Relaxed structures from a DFT study of Mo at the Σ7 (0001) twist grain boundary in hcp Ru

They can include metastable forms and reference structures, such as a clean host or a free molecule. Learned potentials proposed many of the starting structures, and made any amorphous part.

A bicrystal and its third vector (MoRu251), relaxed in r2SCAN:
252
Lattice="12.3917 0 0.0005 -6.1959 10.7316 -0.0004 0.001 -0.0005 25.836" pbc="T T T"
Ru 8.261 0.001 1.094
Ru 2.065 3.577 1.093
Ru -4.13 7.154 1.093
Ru 5.594 0.526 1.154
Ru 2.944 1.004 1.154
Ru 0.367 1.548 1.185
Ru 10.052 2.048 1.154
Ru 7.353 2.486 1.185
Ru 4.672 3.12 1.185
Ru -0.603 4.104 1.154
Ru 9.14 4.58 1.154
Ru 6.563 5.125 1.185
Ru 3.853 5.624 1.153
Ru 1.157 6.063 1.185
Ru -1.524 6.698 1.184
Ru 5.594 7.679 1.153
Ru 2.944 8.16 1.153
Ru 0.367 8.702 1.185
Ru -2.341 9.202 1.153
Ru -5.038 9.64 1.185
Ru 4.673 10.275 1.185
Ru 4.131 0 3.298
Ru 1.486 0.494 3.253
Ru 11.223 1.04 3.254
Ru 8.565 1.527 3.253
Ru 5.881 2.043 3.253
Ru 3.235 2.551 3.253
Ru 0.591 3.077 3.253
Ru -2.065 3.577 3.302
Ru 7.682 4.07 3.254
Ru 5.025 4.618 3.252
Ru 2.369 5.103 3.252
Ru -0.316 5.621 3.254
Ru -2.96 6.128 3.252
Ru 6.788 6.654 3.252
Ru 4.131 7.154 3.297
Ru 1.487 7.648 3.252
Ru -1.17 8.194 3.252
Ru -3.826 8.681 3.253
Ru 5.88 9.197 3.252
Ru 3.235 9.706 3.252
Ru 0.592 10.232 3.253
Ru 8.26 -0.001 5.359
Ru 5.604 0.507 5.377
Ru 2.955 1.022 5.377
Ru 0.303 1.534 5.39
Ru 10.03 2.047 5.378
Ru 7.373 2.548 5.391
Ru 4.717 3.072 5.389
Ru 2.067 3.577 5.359
Ru -0.591 4.085 5.377
Ru 9.15 4.6 5.378
Ru 6.498 5.11 5.387
Ru 3.832 5.624 5.375
Ru 1.177 6.127 5.387
Ru -1.479 6.649 5.39
Ru -4.131 7.156 5.358
Ru 5.605 7.661 5.375
Ru 2.955 8.178 5.375
Ru 0.303 8.688 5.389
Ru -2.363 9.202 5.376
Ru -5.019 9.703 5.389
Ru 4.717 10.226 5.387
Ru 1.479 0.505 7.53
Ru 11.221 1.028 7.522
Ru 8.557 1.533 7.535
Ru 5.894 2.044 7.53
Ru 3.243 2.554 7.54
Ru 0.59 3.067 7.534
Ru 7.671 4.078 7.522
Ru 5.018 4.606 7.526
Ru 2.363 5.108 7.538
Ru -0.304 5.627 7.522
Ru -2.951 6.132 7.534
Ru 6.787 6.647 7.538
Ru 1.48 7.66 7.526
Ru -1.177 8.182 7.529
Ru -3.833 8.686 7.54
Ru 5.894 9.197 7.526
Ru 3.242 9.709 7.538
Ru 0.59 10.224 7.54
Ru 4.131 0 7.559
Ru -2.065 3.577 7.564
Ru 4.131 7.154 7.554
Ru 8.262 0.001 9.616
Ru 2.065 3.577 9.615
Ru -4.13 7.154 9.615
Ru 5.603 0.5 9.665
Ru 2.961 1.025 9.665
Ru 0.314 1.534 9.671
Ru 10.023 2.046 9.664
Ru 7.368 2.538 9.672
Ru 4.71 3.086 9.663
Ru -0.588 4.08 9.664
Ru 9.152 4.605 9.664
Ru 6.51 5.111 9.663
Ru 3.824 5.629 9.659
Ru 1.172 6.116 9.663
Ru -1.486 6.659 9.671
Ru 5.606 7.651 9.659
Ru 2.963 8.183 9.659
Ru 0.317 8.687 9.663
Ru -2.369 9.206 9.664
Ru -5.027 9.691 9.662
Ru 4.711 10.236 9.663
Ru 1.527 0.45 11.733
Ru 11.25 1.087 11.746
Ru 5.822 2.03 11.733
Ru 7.708 4.023 11.745
Ru 5.027 4.67 11.729
Ru -0.37 5.622 11.745
Ru 1.531 7.62 11.729
Ru -1.153 8.252 11.733
Ru 5.834 9.173 11.729
Ru 4.131 0 11.829
Ru 8.527 1.524 11.767
Ru 3.258 2.572 11.762
Ru 0.613 3.046 11.766
Mo -2.065 3.577 11.837
Ru 2.346 5.108 11.762
Ru -2.944 6.162 11.766
Ru 6.796 6.633 11.762
Ru 4.131 7.154 11.821
Ru -3.856 8.689 11.761
Ru 3.25 9.723 11.762
Ru 0.599 10.202 11.762
Ru 8.263 0 14.01
Ru 2.066 3.576 14.009
Ru -4.129 7.153 14.009
Ru 10.868 0.452 14.112
Ru 1.157 1.093 14.102
Ru 3.853 1.53 14.073
Ru 6.567 2.028 14.103
Ru 9.134 2.563 14.084
Ru -0.59 3.048 14.084
Ru 4.679 4.036 14.106
Ru 7.353 4.671 14.111
Ru -2.343 5.117 14.083
Ru 0.372 5.605 14.111
Ru 2.944 6.147 14.071
Ru 5.597 6.627 14.071
Ru -1.524 7.607 14.102
Ru 1.159 8.239 14.106
Ru 3.855 8.685 14.071
Ru 6.559 9.185 14.106
Ru -3.25 9.722 14.073
Ru -0.598 10.207 14.072
Ru 4.132 -0.001 16.215
Ru 6.79 0.5 16.173
Ru 9.434 1.021 16.182
Ru -0.314 1.528 16.179
Ru 2.37 2.05 16.173
Ru 5.027 2.535 16.173
Ru 7.679 3.084 16.18
Ru -2.064 3.576 16.211
Ru 0.596 4.08 16.181
Ru 3.238 4.601 16.174
Ru 5.882 5.111 16.173
Ru 8.562 5.627 16.181
Ru -1.165 6.116 16.179
Ru 1.489 6.659 16.173
Ru 4.132 7.153 16.216
Ru 6.789 7.655 16.174
Ru -2.959 8.178 16.172
Ru -0.315 8.687 16.173
Ru 2.369 9.203 16.174
Ru 5.026 9.689 16.173
Ru -4.708 10.237 16.173
Ru 10.914 0.504 18.31
Ru 1.179 1.027 18.311
Ru 3.834 1.528 18.297
Ru 6.499 2.042 18.311
Ru 9.152 2.554 18.298
Ru -0.591 3.069 18.297
Ru 2.069 3.575 18.283
Ru 4.718 4.081 18.309
Ru 7.374 4.605 18.309
Ru -2.361 5.105 18.297
Ru 0.304 5.62 18.309
Ru 2.957 6.13 18.296
Ru 5.606 6.647 18.297
Ru -4.13 7.155 18.282
Ru -1.477 7.659 18.31
Ru 1.178 8.182 18.309
Ru 3.834 8.682 18.296
Ru 6.5 9.197 18.309
Ru -3.239 9.707 18.296
Ru -0.59 10.224 18.296
Ru 2.065 10.729 18.283
Ru -0.302 1.531 20.449
Ru 5.021 2.547 20.449
Ru 7.676 3.072 20.45
Ru 5.895 5.11 20.447
Ru -1.174 6.125 20.449
Ru 1.481 6.648 20.447
Ru -0.301 8.687 20.448
Ru 5.02 9.702 20.447
Ru -4.715 10.226 20.448
Ru 4.132 -0.001 20.477
Ru 6.788 0.506 20.461
Ru 9.439 1.022 20.461
Ru 2.365 2.046 20.461
Ru -2.064 3.576 20.475
Ru 0.593 4.084 20.461
Ru 3.243 4.599 20.461
Ru 8.56 5.623 20.461
Ru 4.132 7.153 20.477
Ru 6.789 7.66 20.461
Ru -2.953 8.177 20.46
Ru 2.365 9.2 20.461
Ru 8.263 -0.001 22.541
Ru 2.066 3.576 22.54
Ru -4.128 7.153 22.54
Ru 10.907 0.492 22.584
Ru 1.172 1.039 22.584
Ru 3.828 1.525 22.585
Ru 6.513 2.042 22.584
Ru 9.158 2.55 22.584
Ru -0.59 3.076 22.584
Ru 4.711 4.069 22.584
Ru 7.367 4.617 22.584
Ru -2.368 5.102 22.584
Ru 0.318 5.62 22.584
Ru 2.963 6.127 22.584
Ru 5.606 6.653 22.584
Ru -1.485 7.647 22.583
Ru 1.172 8.194 22.584
Ru 3.828 8.679 22.584
Ru 6.513 9.197 22.584
Ru -3.234 9.704 22.585
Ru -0.59 10.231 22.585
Ru 4.132 -0.001 24.742
Ru 6.8 0.525 24.685
Ru 9.45 1.003 24.684
Ru -0.365 1.546 24.652
Ru 2.343 2.046 24.684
Ru 5.041 2.485 24.652
Ru 7.721 3.12 24.652
Ru -2.064 3.576 24.741
Ru 0.604 4.102 24.683
Ru 3.254 4.581 24.683
Ru 5.831 5.124 24.651
Ru 8.539 5.623 24.683
Ru -1.155 6.062 24.652
Ru 1.525 6.697 24.651
Ru 4.132 7.153 24.743
Ru 6.799 7.679 24.683
Ru -2.942 8.157 24.684
Ru -0.365 8.7 24.651
Ru 2.343 9.2 24.683
Ru 5.04 9.639 24.651
Ru -4.671 10.274 24.651

A bicrystal and its third vector (MoRu83), relaxed in r2SCAN:
84
Lattice="6.1959 -3.5772 0.0065 6.1959 3.5772 0.0053 0.0246 -0.0042 25.8542" pbc="T T T"
Ru 8.265 0 1.1
Ru 6.57 -2.026 1.191
Ru 3.861 -1.527 1.16
Ru 10.872 -0.454 1.192
Ru 5.596 0.527 1.162
Ru 2.95 1.005 1.162
Ru 7.359 2.486 1.192
Ru 5.031 -2.536 3.26
Ru 9.437 -1.025 3.26
Ru 6.792 -0.499 3.26
Ru 4.136 0.001 3.311
Ru 1.491 0.495 3.26
Ru 8.57 1.529 3.261
Ru 5.886 2.045 3.26
Ru 6.503 -2.041 5.397
Ru 3.839 -1.529 5.385
Ru 10.918 -0.504 5.397
Ru 8.266 0.002 5.365
Ru 5.61 0.509 5.385
Ru 2.959 1.024 5.385
Ru 7.379 2.551 5.397
Ru 5.028 -2.548 7.533
Ru 9.448 -1.021 7.542
Ru 6.79 -0.511 7.542
Ru 1.481 0.504 7.532
Ru 8.561 1.537 7.542
Ru 5.898 2.05 7.533
Ru 4.137 0.001 7.576
Ru 8.268 0.002 9.619
Ru 6.514 -2.041 9.681
Ru 3.828 -1.529 9.669
Ru 10.912 -0.494 9.681
Ru 5.615 0.502 9.673
Ru 2.963 1.031 9.67
Ru 7.372 2.54 9.679
Ru 5.052 -2.479 11.757
Ru 9.46 -1.004 11.774
Ru 6.809 -0.528 11.773
Ru 1.525 0.449 11.754
Ru 8.535 1.53 11.779
Ru 5.824 2.037 11.76
Mo 4.14 0.004 11.856
Ru 8.302 -0.006 14.019
Ru 7.397 -2.495 14.132
Ru 2.981 -1.031 14.104
Ru 5.649 -0.534 14.105
Ru 10.916 0.445 14.132
Ru 3.894 1.535 14.1
Ru 6.612 2.021 14.128
Ru 5.926 -2.056 16.201
Ru 8.603 -1.536 16.206
Ru 1.529 -0.502 16.201
Ru 4.175 -0.008 16.23
Ru 6.835 0.497 16.204
Ru 9.481 1.009 16.204
Ru 5.073 2.529 16.203
Ru 7.419 -2.558 18.333
Ru 3.001 -1.032 18.319
Ru 5.647 -0.516 18.32
Ru 8.305 -0.01 18.309
Ru 10.957 0.496 18.333
Ru 3.877 1.519 18.32
Ru 6.542 2.033 18.333
Ru 5.937 -2.054 20.474
Ru 8.603 -1.541 20.487
Ru 1.524 -0.513 20.473
Ru 4.175 -0.009 20.5
Ru 6.831 0.498 20.487
Ru 9.483 1.014 20.487
Ru 5.065 2.539 20.474
Ru 7.411 -2.546 22.609
Ru 3.005 -1.036 22.609
Ru 5.649 -0.51 22.61
Ru 8.306 -0.01 22.566
Ru 10.95 0.484 22.61
Ru 3.871 1.518 22.609
Ru 6.556 2.034 22.61
Ru 5.871 -2.038 24.679
Ru 8.581 -1.539 24.71
Ru 1.57 -0.465 24.678
Ru 6.843 0.516 24.708
Ru 9.493 0.996 24.709
Ru 5.083 2.474 24.678
Ru 4.177 -0.01 24.766
